Relaxed structures from a DFT study of CH2CH adsorbed on Si-terminated hexagonal MoSi2(10-11)

They can include metastable forms and reference structures, such as a clean host or a free molecule. Learned potentials proposed many of the starting structures, and made any amorphous part.

A slab (C2H3Mo18Si42), relaxed in rev-vdW-DF2 with the first 27 atoms held:
65
Lattice="10.3614 0 0 -1.1248 10.3002 0 0 0 22.5" pbc="T T F"
Si 4.466 0.665 6
Si 9.451 2.389 6.018
Si 7.545 4.098 6
Si 2.169 5.822 6.018
Si 0.262 7.532 6
Si 5.248 9.255 6.018
Si 1.502 1.751 6.596
Si 4.58 5.184 6.596
Si 7.659 8.617 6.596
Si 7.383 1.099 7.139
Mo 5.476 2.832 7.148
Si 0.1 4.532 7.139
Mo 8.555 6.265 7.148
Si 3.179 7.965 7.139
Mo 1.273 9.699 7.148
Mo 9.818 0.487 7.717
Mo 2.536 3.92 7.717
Mo 5.614 7.354 7.717
Si 3.408 1.566 8.296
Mo 8.417 3.292 8.287
Si 6.487 4.999 8.296
Mo 1.134 6.726 8.287
Si -0.796 8.433 8.296
Mo 4.213 10.159 8.287
Si 0.491 2.657 8.839
Si 3.57 6.09 8.839
Si 6.649 9.524 8.839
Si 1.393 0.371 9.369
Si 6.366 2.104 9.438
Si 4.477 3.799 9.394
Si 9.432 5.536 9.424
Si 7.544 7.239 9.371
Si 2.169 8.979 9.419
Si 8.763 1.477 10.062
Si 1.465 4.91 10.06
Si 4.568 8.344 10.073
Mo 2.362 2.558 10.498
Mo 5.417 5.987 10.485
Mo 8.502 9.426 10.479
Si 4.27 0.848 10.616
Si 7.346 4.264 10.61
Si 0.06 7.692 10.571
Mo 6.709 0.182 11.15
Mo 9.79 3.619 11.153
Mo 2.49 7.074 11.159
Mo 8.347 6.491 11.606
Mo 1.038 9.903 11.606
Mo 5.287 3.082 11.714
Si 3.344 4.729 11.746
Si 0.251 1.258 11.83
Si 6.478 8.149 11.843
Si 7.714 2.365 12.225
Si 0.376 5.844 12.236
Si 3.458 9.243 12.206
Si 1.418 3.506 12.833
Si 6.334 5.266 12.818
Si 4.562 6.904 12.826
Si 9.371 8.595 12.825
Si 8.748 0.002 12.854
Si 2.794 1.593 12.934
C 4.464 2.054 13.646
H 5.112 1.2 13.879
C 4.832 3.299 14.171
H 4.088 4.076 14.358
H 5.727 3.367 14.799

A slab (C2H3Mo18Si42), relaxed in rev-vdW-DF2 with the first 27 atoms held:
65
Lattice="10.3614 0 0 -1.1248 10.3002 0 0 0 22.5" pbc="T T F"
Si 4.466 0.665 6
Si 9.451 2.389 6.018
Si 7.545 4.098 6
Si 2.169 5.822 6.018
Si 0.262 7.532 6
Si 5.248 9.255 6.018
Si 1.502 1.751 6.596
Si 4.58 5.184 6.596
Si 7.659 8.617 6.596
Si 7.383 1.099 7.139
Mo 5.476 2.832 7.148
Si 0.1 4.532 7.139
Mo 8.555 6.265 7.148
Si 3.179 7.965 7.139
Mo 1.273 9.699 7.148
Mo 9.818 0.487 7.717
Mo 2.536 3.92 7.717
Mo 5.614 7.354 7.717
Si 3.408 1.566 8.296
Mo 8.417 3.292 8.287
Si 6.487 4.999 8.296
Mo 1.134 6.726 8.287
Si -0.796 8.433 8.296
Mo 4.213 10.159 8.287
Si 0.491 2.657 8.839
Si 3.57 6.09 8.839
Si 6.649 9.524 8.839
Si 1.389 0.37 9.37
Si 6.372 2.107 9.42
Si 4.474 3.802 9.377
Si 9.438 5.534 9.435
Si 7.55 7.228 9.397
Si 2.157 8.973 9.421
Si 1.487 4.906 10.044
Si 8.771 1.467 10.071
Si 4.555 8.342 10.069
Mo 2.345 2.558 10.484
Mo 5.444 5.988 10.503
Mo 8.501 9.412 10.48
Si 4.269 0.826 10.572
Si 7.351 4.272 10.623
Si 0.059 7.707 10.607
Mo 9.794 3.596 11.132
Mo 2.493 7.06 11.133
Mo 6.697 0.192 11.167
Mo 5.254 3.032 11.618
Mo 1.059 9.926 11.607
Mo 8.398 6.495 11.723
Si 0.327 1.278 11.829
Si 3.338 4.699 11.839
Si 6.45 8.139 11.786
Si 7.669 2.363 12.207
Si 0.449 5.806 12.191
Si 3.446 9.276 12.233
Si 8.743 0.008 12.82
Si 3.217 1.72 12.823
Si 4.424 6.929 12.812
Si 9.406 8.677 12.836
Si 1.485 3.448 12.855
Si 5.846 5.054 12.941
H 8.812 4.355 13.806
C 7.302 5.903 13.792
C 8.57 5.397 14.02
H 7.035 6.824 14.322
H 9.251 5.909 14.709

A slab (C2H3Mo18Si42), relaxed in rev-vdW-DF2 with the first 27 atoms held:
65
Lattice="10.3614 0 0 -1.1248 10.3002 0 0 0 22.5" pbc="T T F"
Si 4.466 0.665 6
Si 9.451 2.389 6.018
Si 7.545 4.098 6
Si 2.169 5.822 6.018
Si 0.262 7.532 6
Si 5.248 9.255 6.018
Si 1.502 1.751 6.596
Si 4.58 5.184 6.596
Si 7.659 8.617 6.596
Si 7.383 1.099 7.139
Mo 5.476 2.832 7.148
Si 0.1 4.532 7.139
Mo 8.555 6.265 7.148
Si 3.179 7.965 7.139
Mo 1.273 9.699 7.148
Mo 9.818 0.487 7.717
Mo 2.536 3.92 7.717
Mo 5.614 7.354 7.717
Si 3.408 1.566 8.296
Mo 8.417 3.292 8.287
Si 6.487 4.999 8.296
Mo 1.134 6.726 8.287
Si -0.796 8.433 8.296
Mo 4.213 10.159 8.287
Si 0.491 2.657 8.839
Si 3.57 6.09 8.839
Si 6.649 9.524 8.839
Si 1.39 0.374 9.372
Si 6.356 2.085 9.438
Si 4.471 3.8 9.352
Si 9.44 5.55 9.406
Si 7.545 7.24 9.369
Si 2.162 8.983 9.433
Si 1.485 4.924 10.065
Si 4.564 8.347 10.078
Si 8.77 1.504 10.193
Mo 2.334 2.565 10.484
Mo 5.425 5.978 10.467
Mo 8.494 9.431 10.48
Si 4.28 0.845 10.591
Si 7.35 4.221 10.622
Si 0.07 7.71 10.575
Mo 9.812 3.709 11.087
Mo 6.734 0.162 11.235
Mo 2.506 7.08 11.163
Mo 5.211 3.066 11.581
Mo 8.348 6.46 11.595
Mo 1.039 9.925 11.607
Si 3.395 4.745 11.79
Si 6.439 8.066 11.819
Si 0.335 1.338 11.932
Si 0.399 5.848 12.213
Si 3.457 9.288 12.238
Si 7.474 2.381 12.356
Si 3.219 1.728 12.838
Si 1.544 3.536 12.812
Si 6.263 5.141 12.814
Si 4.548 6.867 12.844
Si 9.394 8.527 12.797
Si 7.58 10.124 12.85
C 9.649 1.324 13.584
C 8.632 2.426 13.878
H 9.062 3.422 14.066
H -0.072 1.036 14.431
H 8.021 2.158 14.762

A slab (C2H3Mo18Si42), relaxed in rev-vdW-DF2 with the first 27 atoms held:
65
Lattice="10.3614 0 0 -1.1248 10.3002 0 0 0 22.5" pbc="T T F"
Si 4.466 0.665 6
Si 9.451 2.389 6.018
Si 7.545 4.098 6
Si 2.169 5.822 6.018
Si 0.262 7.532 6
Si 5.248 9.255 6.018
Si 1.502 1.751 6.596
Si 4.58 5.184 6.596
Si 7.659 8.617 6.596
Si 7.383 1.099 7.139
Mo 5.476 2.832 7.148
Si 0.1 4.532 7.139
Mo 8.555 6.265 7.148
Si 3.179 7.965 7.139
Mo 1.273 9.699 7.148
Mo 9.818 0.487 7.717
Mo 2.536 3.92 7.717
Mo 5.614 7.354 7.717
Si 3.408 1.566 8.296
Mo 8.417 3.292 8.287
Si 6.487 4.999 8.296
Mo 1.134 6.726 8.287
Si -0.796 8.433 8.296
Mo 4.213 10.159 8.287
Si 0.491 2.657 8.839
Si 3.57 6.09 8.839
Si 6.649 9.524 8.839
Si 1.37 0.367 9.373
Si 6.359 2.096 9.423
Si 4.471 3.801 9.36
Si 9.441 5.539 9.421
Si 7.548 7.244 9.365
Si 2.155 8.982 9.438
Si 8.775 1.482 10.086
Si 1.481 4.891 10.07
Si 4.563 8.344 10.054
Mo 2.349 2.525 10.532
Mo 5.417 5.996 10.475
Mo 8.5 9.427 10.478
Si 7.366 4.284 10.575
Si 0.074 7.716 10.58
Si 4.252 0.802 10.663
Mo 6.709 0.212 11.155
Mo 9.784 3.636 11.172
Mo 2.504 7.036 11.15
Mo 5.273 3.098 11.6
Mo 8.333 6.495 11.601
Mo 1.02 9.852 11.631
Si 3.398 4.728 11.778
Si 6.456 8.156 11.84
Si 0.316 1.257 11.864
Si 7.665 2.417 12.213
Si 0.385 5.866 12.219
Si 3.506 9.218 12.337
Si 8.758 0.013 12.827
Si 1.372 3.483 12.827
Si 6.333 5.184 12.82
Si 4.588 6.879 12.831
Si 9.334 8.596 12.84
Si 3.372 2.192 12.967
C 2.275 9.771 13.593
H 1.938 8.933 14.218
C 3.398 0.808 14.291
H 2.503 0.912 14.927
H 4.287 0.991 14.924

A slab (C2H3Mo18Si42), relaxed in rev-vdW-DF2 with the first 27 atoms held:
65
Lattice="10.3614 0 0 -1.1248 10.3002 0 0 0 22.5" pbc="T T F"
Si 4.466 0.665 6
Si 9.451 2.389 6.018
Si 7.545 4.098 6
Si 2.169 5.822 6.018
Si 0.262 7.532 6
Si 5.248 9.255 6.018
Si 1.502 1.751 6.596
Si 4.58 5.184 6.596
Si 7.659 8.617 6.596
Si 7.383 1.099 7.139
Mo 5.476 2.832 7.148
Si 0.1 4.532 7.139
Mo 8.555 6.265 7.148
Si 3.179 7.965 7.139
Mo 1.273 9.699 7.148
Mo 9.818 0.487 7.717
Mo 2.536 3.92 7.717
Mo 5.614 7.354 7.717
Si 3.408 1.566 8.296
Mo 8.417 3.292 8.287
Si 6.487 4.999 8.296
Mo 1.134 6.726 8.287
Si -0.796 8.433 8.296
Mo 4.213 10.159 8.287
Si 0.491 2.657 8.839
Si 3.57 6.09 8.839
Si 6.649 9.524 8.839
Si 1.396 0.385 9.374
Si 6.362 2.098 9.42
Si 4.467 3.808 9.37
Si 9.448 5.542 9.422
Si 7.544 7.229 9.38
Si 2.151 8.963 9.425
Si 8.761 1.472 10.073
Si 1.486 4.922 10.102
Si 4.564 8.344 10.067
Mo 2.358 2.587 10.507
Si 7.354 4.255 10.547
Mo 5.407 5.961 10.519
Mo 8.498 9.417 10.481
Si 4.281 0.825 10.563
Si 0.067 7.691 10.593
Mo 9.771 3.61 11.14
Mo 6.712 0.187 11.179
Mo 2.487 7.061 11.159
Mo 5.287 3.005 11.563
Mo 8.337 6.463 11.614
Mo 1.052 9.918 11.6
Si 0.254 1.224 11.846
Si 6.51 8.148 11.827
Si 3.414 4.696 12.036
Si 7.663 2.438 12.225
Si 0.383 5.806 12.242
Si 3.437 9.297 12.255
Si 4.557 7.101 12.72
Si 3.254 1.694 12.804
Si 1.316 3.287 12.831
Si 6.383 5.12 12.841
Si 9.377 8.579 12.828
Si 8.754 0.007 12.855
C 3.764 4.887 13.999
C 4.977 5.807 14.035
H 3.949 3.901 14.453
H 2.888 5.349 14.487
H 5.277 6.163 15.03
